Relaxed point defects in GaAlO3 (R-3)

Each is one defect in a periodic cell, named by the atoms that it adds and removes. Nearby atoms may have rearranged, and its site needn't be the most stable one. Unless it was free, the lattice is the bulk crystal's, which may come from another functional.

One interstitial K atom (Al16Ga16KO48, charge +1), loosely relaxed in r2SCAN:
81
Lattice="-4.8685 -8.4325 0 -9.737 0 0 -4.8685 -2.8108 -8.8279" pbc="T T T"
Ga -9.754 -8.443 -8.51
Ga -12.166 -4.199 -8.509
Ga -7.287 -4.231 -8.509
Ga -14.604 -8.435 -8.323
O -8.901 -6.875 -7.816
O -11.239 -5.725 -7.818
O -9.07 -4.273 -7.816
O -8.811 -9.861 -7.662
O -11.485 -8.592 -7.722
O -6.289 -5.655 -7.725
O -13.866 -4.306 -7.663
O -6.531 -2.703 -7.662
O -11.433 -2.622 -7.722
O -13.659 -9.907 -7.633
O -16.351 -8.518 -7.632
O -13.806 -6.879 -7.634
Al -12.148 -7.077 -6.866
Al -7.273 -6.985 -6.867
Al -9.789 -2.813 -6.863
Al -9.739 -5.623 -6.78
Al -4.866 -2.814 -6.841
Al -12.195 -9.875 -6.408
Al -17.058 -9.803 -6.407
Al -14.563 -5.626 -6.41
O -10.638 -7.142 -5.809
O -7.965 -5.64 -5.82
O -10.608 -4.091 -5.817
O -10.565 -10.047 -5.555
O -5.491 -4.132 -5.555
O -13.149 -2.697 -5.553
O -15.397 -9.983 -5.547
O -12.874 -8.352 -5.549
O -8.022 -8.271 -5.513
O -15.546 -6.977 -5.548
O -12.889 -5.79 -5.516
O -8.303 -2.816 -5.512
Ga -9.775 -8.54 -4.796
Ga -14.606 -8.436 -4.76
Ga -7.19 -4.197 -4.798
Ga -12.241 -4.14 -4.791
K -9.725 -5.622 -4.414
Ga -4.863 -2.812 -4.069
Ga -7.23 -7.113 -4.033
Ga -12.276 -7.049 -4.038
Ga -9.699 -2.707 -4.029
O -6.321 -8.552 -3.274
O -11.17 -8.432 -3.315
O -13.978 -7.115 -3.277
O -6.588 -5.458 -3.316
O -3.928 -4.272 -3.281
O -11.452 -2.973 -3.314
O -6.598 -2.897 -3.282
O -4.076 -1.265 -3.281
O -8.906 -1.2 -3.274
O -8.866 -7.158 -3.011
O -11.503 -5.599 -3.025
O -8.842 -4.1 -3.008
Al -4.909 -5.623 -2.422
Al -7.278 -1.373 -2.421
Al -2.415 -1.445 -2.42
Al -14.604 -8.434 -1.987
Al -9.683 -8.435 -1.964
Al -9.736 -5.623 -2.05
Al -12.2 -4.263 -1.963
Al -7.327 -4.171 -1.963
O -12.941 -8.546 -1.166
O -5.607 -6.942 -1.167
O -5.667 -4.372 -1.197
O -3.123 -2.73 -1.196
O -10.661 -1.387 -1.166
O -5.813 -1.341 -1.197
O -8.039 -8.627 -1.106
O -13.181 -5.594 -1.108
O -7.986 -2.655 -1.106
O -10.406 -6.974 -1.016
O -8.234 -5.525 -1.012
O -10.575 -4.375 -1.011
Ga -4.87 -2.814 -0.508
Ga -7.307 -7.05 -0.32
Ga -12.187 -7.019 -0.318
Ga -9.718 -2.806 -0.321

One interstitial K atom (Al16Ga16KO48, charge -1), loosely relaxed in r2SCAN:
81
Lattice="-4.8685 -8.4325 0 -9.737 0 0 -4.8685 -2.8108 -8.8279" pbc="T T T"
Ga -14.617 -8.438 -8.516
Ga -12.126 -4.242 -8.455
Ga -7.211 -4.22 -8.384
Ga -9.742 -8.419 -8.333
O -6.378 -5.927 -7.997
O -13.725 -6.926 -7.78
O -13.868 -4.303 -7.842
O -6.578 -2.51 -7.807
O -13.704 -9.851 -7.666
O -16.346 -8.616 -7.701
O -11.491 -8.464 -7.651
O -11.118 -5.644 -7.666
O -8.785 -9.897 -7.638
O -8.923 -6.88 -7.611
O -8.944 -4.3 -7.611
O -11.388 -2.693 -7.635
Al -14.651 -5.701 -6.9
Al -4.908 -2.826 -6.884
Al -7.285 -7.117 -6.841
Al -12.116 -6.974 -6.831
Al -9.729 -2.795 -6.813
Al -12.204 -9.75 -6.459
Al -17.07 -9.898 -6.377
Al -9.657 -5.623 -6.353
O -5.906 -4.264 -6.415
O -15.489 -7.132 -5.816
O -12.783 -5.699 -5.702
O -10.561 -9.943 -5.637
O -13.173 -2.857 -5.575
O -8.283 -2.641 -5.568
O -15.429 -10.022 -5.519
O -8 -8.371 -5.535
O -12.889 -8.282 -5.515
O -10.636 -6.993 -5.527
O -7.984 -5.785 -5.502
O -10.357 -4.116 -5.523
Ga -7.121 -3.978 -4.935
Ga -14.644 -8.481 -4.766
Ga -9.736 -8.483 -4.749
Ga -12.086 -4.16 -4.74
K -4.975 -5.389 -4.555
Ga -12.139 -7.037 -4.084
Ga -7.406 -6.951 -4.004
Ga -9.691 -2.815 -4.048
Ga -5.126 -2.781 -3.929
O -6.362 -8.415 -3.304
O -9.108 -7.101 -3.267
O -11.427 -5.45 -3.301
O -11.465 -2.871 -3.263
O -4.137 -1.243 -3.274
O -11.236 -8.473 -3.244
O -13.844 -7.09 -3.151
O -8.797 -4.238 -3.215
O -8.982 -1.223 -3.242
O -3.935 -4.17 -2.988
O -6.567 -5.628 -2.908
O -6.613 -2.75 -2.844
Al -9.765 -5.596 -2.428
Al -2.48 -1.363 -2.412
Al -7.35 -1.298 -2.296
Al -4.855 -5.604 -2.084
Al -14.611 -8.38 -1.996
Al -9.759 -8.4 -1.981
Al -7.32 -4.188 -1.964
Al -12.205 -4.174 -1.947
O -8.102 -8.517 -1.201
O -10.475 -6.912 -1.15
O -10.539 -4.382 -1.213
O -10.721 -1.297 -1.179
O -12.97 -8.533 -1.115
O -8.312 -5.565 -1.1
O -8.037 -2.691 -1.062
O -3.138 -2.633 -1.111
O -5.508 -6.953 -1.01
O -13.088 -5.544 -1.007
O -5.666 -4.355 -0.965
O -5.795 -1.252 -1.006
Ga -9.783 -2.795 -0.576
Ga -7.318 -7.006 -0.38
Ga -12.165 -7.034 -0.282
Ga -4.845 -2.763 -0.301

One interstitial K atom (Al16Ga16KO48, atomic moments summing to 0.9 μB), loosely relaxed in r2SCAN:
81
Lattice="-4.8685 -8.4325 0 -9.737 0 0 -4.8685 -2.8108 -8.8279" pbc="T T T"
Ga -14.616 -8.43 -8.511
Ga -12.16 -4.217 -8.503
Ga -7.282 -4.19 -8.467
Ga -9.734 -8.431 -8.296
O -6.381 -5.796 -7.9
O -13.767 -6.874 -7.799
O -13.928 -4.28 -7.818
O -6.572 -2.564 -7.768
O -13.692 -9.843 -7.663
O -16.336 -8.581 -7.688
O -11.501 -8.472 -7.659
O -11.16 -5.628 -7.697
O -11.373 -2.687 -7.687
O -8.783 -9.904 -7.625
O -8.937 -6.864 -7.612
O -8.987 -4.289 -7.638
Al -7.279 -7.071 -6.84
Al -12.148 -6.964 -6.85
Al -14.651 -5.64 -6.806
Al -9.733 -2.788 -6.828
Al -4.925 -2.808 -6.822
Al -17.054 -9.869 -6.399
Al -12.199 -9.76 -6.44
Al -9.693 -5.608 -6.385
O -5.896 -4.175 -6.084
O -15.501 -7.077 -5.771
O -12.846 -5.671 -5.748
O -10.558 -9.929 -5.626
O -13.1 -2.829 -5.592
O -8.288 -2.651 -5.557
O -15.423 -10.01 -5.538
O -12.898 -8.264 -5.523
O -8 -8.34 -5.537
O -10.673 -6.963 -5.545
O -8.024 -5.765 -5.493
O -10.363 -4.106 -5.544
Ga -14.648 -8.47 -4.783
Ga -9.753 -8.449 -4.775
Ga -12.067 -4.183 -4.776
Ga -7.347 -4.065 -4.838
K -4.936 -5.389 -4.445
Ga -12.135 -7.067 -4.059
Ga -7.407 -7.007 -4.016
Ga -9.741 -2.788 -4.049
Ga -4.841 -2.72 -3.895
O -11.214 -8.523 -3.281
O -6.326 -8.417 -3.305
O -9.114 -7.102 -3.275
O -11.44 -5.455 -3.306
O -8.819 -4.268 -3.279
O -11.478 -2.879 -3.26
O -8.964 -1.23 -3.273
O -4.04 -1.165 -3.251
O -6.706 -2.949 -3.24
O -13.806 -7.099 -3.098
O -6.615 -5.624 -2.959
O -3.922 -4.174 -2.87
Al -9.781 -5.613 -2.431
Al -7.314 -1.412 -2.407
Al -2.415 -1.35 -2.398
Al -14.568 -8.399 -1.985
Al -9.744 -8.41 -1.991
Al -4.841 -5.618 -2.036
Al -7.337 -4.243 -1.971
Al -12.178 -4.175 -1.907
O -8.086 -8.521 -1.164
O -10.478 -6.928 -1.163
O -10.522 -4.37 -1.193
O -8.003 -2.712 -1.158
O -5.799 -1.368 -1.158
O -10.683 -1.312 -1.191
O -12.922 -8.593 -1.128
O -8.323 -5.576 -1.104
O -3.117 -2.623 -1.082
O -5.515 -6.964 -1.005
O -13.086 -5.548 -0.953
O -5.703 -4.357 -0.991
Ga -9.746 -2.792 -0.516
Ga -12.161 -7.051 -0.289
Ga -7.309 -7.002 -0.344
Ga -4.855 -2.791 -0.305
